Relaxed structures: Sb(0001) on Mo2C(110) (ζ-Fe2N structure)

The metal film is strained to fit the substrate, and the learned potential PET-MAD placed it. DFT then relaxed the substrate's upper half and the film's two nearest planes, with the rest of the film rigid.

The strained film alone (48 Sb atoms), relaxed in r2SCAN+rVV10:
48
Lattice="-7.6644 0 0 0 -15.5924 0 0 0 32.3484" pbc="T T F"
Sb -3.707 -14.71 17.297
Sb -7.568 -12.753 17.319
Sb -3.728 -10.787 17.327
Sb -7.555 -8.846 17.324
Sb -3.735 -6.907 17.333
Sb -7.556 -4.949 17.303
Sb -3.721 -3.015 17.291
Sb -7.584 -1.03 17.317
Sb -1.24 -14.691 18.914
Sb -5.062 -12.761 18.856
Sb -1.231 -10.797 18.888
Sb -5.072 -8.855 18.915
Sb -1.236 -6.89 18.885
Sb -5.081 -4.945 18.884
Sb -1.247 -3.004 18.866
Sb -5.068 -1.059 18.858
Sb -6.667 -14.695 21.379
Sb -2.835 -12.746 21.379
Sb -6.667 -10.797 21.379
Sb -2.835 -8.848 21.379
Sb -6.667 -6.899 21.379
Sb -2.835 -4.95 21.379
Sb -6.667 -3.001 21.379
Sb -2.835 -1.052 21.379
Sb -4.112 -14.695 22.89
Sb -0.28 -12.746 22.89
Sb -4.112 -10.797 22.89
Sb -0.28 -8.848 22.89
Sb -4.112 -6.899 22.89
Sb -0.28 -4.95 22.89
Sb -4.112 -3.001 22.89
Sb -0.28 -1.052 22.89
Sb -1.557 -14.695 25.161
Sb -5.389 -12.746 25.161
Sb -1.557 -10.797 25.161
Sb -5.389 -8.848 25.161
Sb -1.557 -6.899 25.161
Sb -5.389 -4.95 25.161
Sb -1.557 -3.001 25.161
Sb -5.389 -1.052 25.161
Sb -6.667 -14.695 26.671
Sb -2.835 -12.746 26.671
Sb -6.667 -10.797 26.671
Sb -2.835 -8.848 26.671
Sb -6.667 -6.899 26.671
Sb -2.835 -4.95 26.671
Sb -6.667 -3.001 26.671
Sb -2.835 -1.052 26.671

The substrate's slab alone (36 C and 72 Mo atoms), relaxed in r2SCAN+rVV10:
108
Lattice="-7.6644 0 0 0 -15.5924 0 0 0 32.3484" pbc="T T F"
Mo -7.199 -15.204 5.5
Mo -3.366 -13.383 5.5
Mo -7.199 -10.007 5.5
Mo -3.366 -8.186 5.5
Mo -7.199 -4.809 5.5
Mo -3.366 -2.988 5.5
C -6.528 -11.805 5.952
C -2.696 -11.583 5.951
C -6.528 -6.607 5.952
C -2.696 -6.386 5.951
C -6.528 -1.41 5.952
C -2.696 -1.188 5.951
Mo -0.825 -12.48 6.356
Mo -4.656 -10.909 6.356
Mo -0.825 -7.283 6.356
Mo -4.656 -5.712 6.356
Mo -0.825 -2.085 6.356
Mo -4.656 -0.514 6.356
Mo -1.97 -15.218 7.127
Mo -5.802 -13.369 7.127
Mo -1.97 -10.021 7.127
Mo -5.802 -8.171 7.127
Mo -1.97 -4.823 7.127
Mo -5.802 -2.974 7.127
C -3.885 -14.3 7.166
C -0.053 -14.287 7.167
C -3.885 -9.102 7.166
C -0.053 -9.089 7.167
C -3.885 -3.905 7.166
C -0.053 -3.892 7.167
Mo -3.101 -12.562 8.102
Mo -6.932 -10.827 8.102
Mo -3.101 -7.365 8.102
Mo -6.932 -5.63 8.102
Mo -3.101 -2.167 8.102
Mo -6.932 -0.432 8.102
Mo -4.404 -15.2 8.992
Mo -0.571 -13.386 8.992
Mo -4.404 -10.002 8.992
Mo -0.571 -8.189 8.992
Mo -4.404 -4.805 8.992
Mo -0.571 -2.992 8.992
Mo -5.556 -12.579 9.909
Mo -1.724 -10.809 9.909
Mo -5.556 -7.382 9.909
Mo -1.724 -5.612 9.909
Mo -5.556 -2.185 9.909
Mo -1.724 -0.414 9.909
C -7.485 -11.694 9.95
C -3.652 -11.694 9.95
C -7.485 -6.497 9.95
C -3.652 -6.497 9.95
C -7.485 -1.299 9.95
C -3.652 -1.299 9.95
Mo -6.739 -15.172 10.863
C -4.806 -14.298 10.861
C -0.974 -14.288 10.861
Mo -2.907 -13.414 10.862
Mo -6.739 -9.975 10.863
C -4.806 -9.1 10.861
C -0.974 -9.091 10.861
Mo -2.907 -8.217 10.862
Mo -6.739 -4.777 10.863
C -4.806 -3.903 10.861
C -0.974 -3.894 10.861
Mo -2.907 -3.019 10.862
Mo -0.233 -12.599 11.818
Mo -4.065 -10.79 11.817
Mo -0.233 -7.401 11.818
Mo -4.065 -5.593 11.817
Mo -0.233 -2.204 11.818
Mo -4.065 -0.395 11.817
Mo -1.534 -15.161 12.701
Mo -5.367 -13.425 12.701
Mo -1.534 -9.963 12.701
Mo -5.367 -8.228 12.701
Mo -1.534 -4.766 12.701
Mo -5.367 -3.03 12.701
C -4.584 -11.689 13.639
C -0.752 -11.699 13.64
C -4.584 -6.492 13.639
C -0.752 -6.502 13.64
C -4.584 -1.295 13.639
C -0.752 -1.304 13.64
Mo -2.666 -12.62 13.686
Mo -6.498 -10.77 13.687
Mo -2.666 -7.422 13.686
Mo -6.498 -5.572 13.687
Mo -2.666 -2.225 13.686
Mo -6.498 -0.375 13.687
Mo -3.814 -15.075 14.452
Mo -7.647 -13.511 14.452
Mo -3.814 -9.878 14.452
Mo -7.647 -8.313 14.452
Mo -3.814 -4.681 14.452
Mo -7.647 -3.116 14.452
C -5.775 -14.405 14.859
C -1.943 -14.181 14.859
C -5.775 -9.207 14.859
C -1.943 -8.984 14.859
C -5.775 -4.01 14.859
C -1.943 -3.787 14.859
Mo -5.102 -12.606 15.306
Mo -1.271 -10.783 15.306
Mo -5.102 -7.409 15.306
Mo -1.271 -5.586 15.306
Mo -5.102 -2.211 15.306
Mo -1.271 -0.388 15.306

The strained film alone (48 Sb atoms), relaxed in r2SCAN+rVV10:
48
Lattice="-7.6644 0 0 0 -15.5924 0 0 0 32.3484" pbc="T T F"
Sb -2.641 -14.434 16.552
Sb -6.474 -12.485 16.552
Sb -2.641 -10.536 16.552
Sb -6.474 -8.587 16.552
Sb -2.641 -6.638 16.552
Sb -6.474 -4.689 16.552
Sb -2.641 -2.74 16.552
Sb -6.474 -0.791 16.552
Sb -0.156 -14.434 18.124
Sb -3.988 -12.485 18.124
Sb -0.156 -10.536 18.124
Sb -3.988 -8.587 18.124
Sb -0.156 -6.638 18.124
Sb -3.988 -4.689 18.124
Sb -0.156 -2.74 18.124
Sb -3.988 -0.791 18.124
Sb -5.592 -14.433 20.65
Sb -1.76 -12.484 20.65
Sb -5.592 -10.535 20.65
Sb -1.76 -8.586 20.65
Sb -5.592 -6.637 20.65
Sb -1.76 -4.688 20.65
Sb -5.592 -2.739 20.65
Sb -1.76 -0.79 20.65
Sb -3.038 -14.433 22.16
Sb -6.87 -12.484 22.16
Sb -3.038 -10.535 22.16
Sb -6.87 -8.586 22.16
Sb -3.038 -6.637 22.16
Sb -6.87 -4.688 22.16
Sb -3.038 -2.739 22.16
Sb -6.87 -0.79 22.16
Sb -0.483 -14.433 24.431
Sb -4.315 -12.484 24.431
Sb -0.483 -10.535 24.431
Sb -4.315 -8.586 24.431
Sb -0.483 -6.637 24.431
Sb -4.315 -4.688 24.431
Sb -0.483 -2.739 24.431
Sb -4.315 -0.79 24.431
Sb -5.592 -14.433 25.941
Sb -1.76 -12.484 25.941
Sb -5.592 -10.535 25.941
Sb -1.76 -8.586 25.941
Sb -5.592 -6.637 25.941
Sb -1.76 -4.688 25.941
Sb -5.592 -2.739 25.941
Sb -1.76 -0.79 25.941
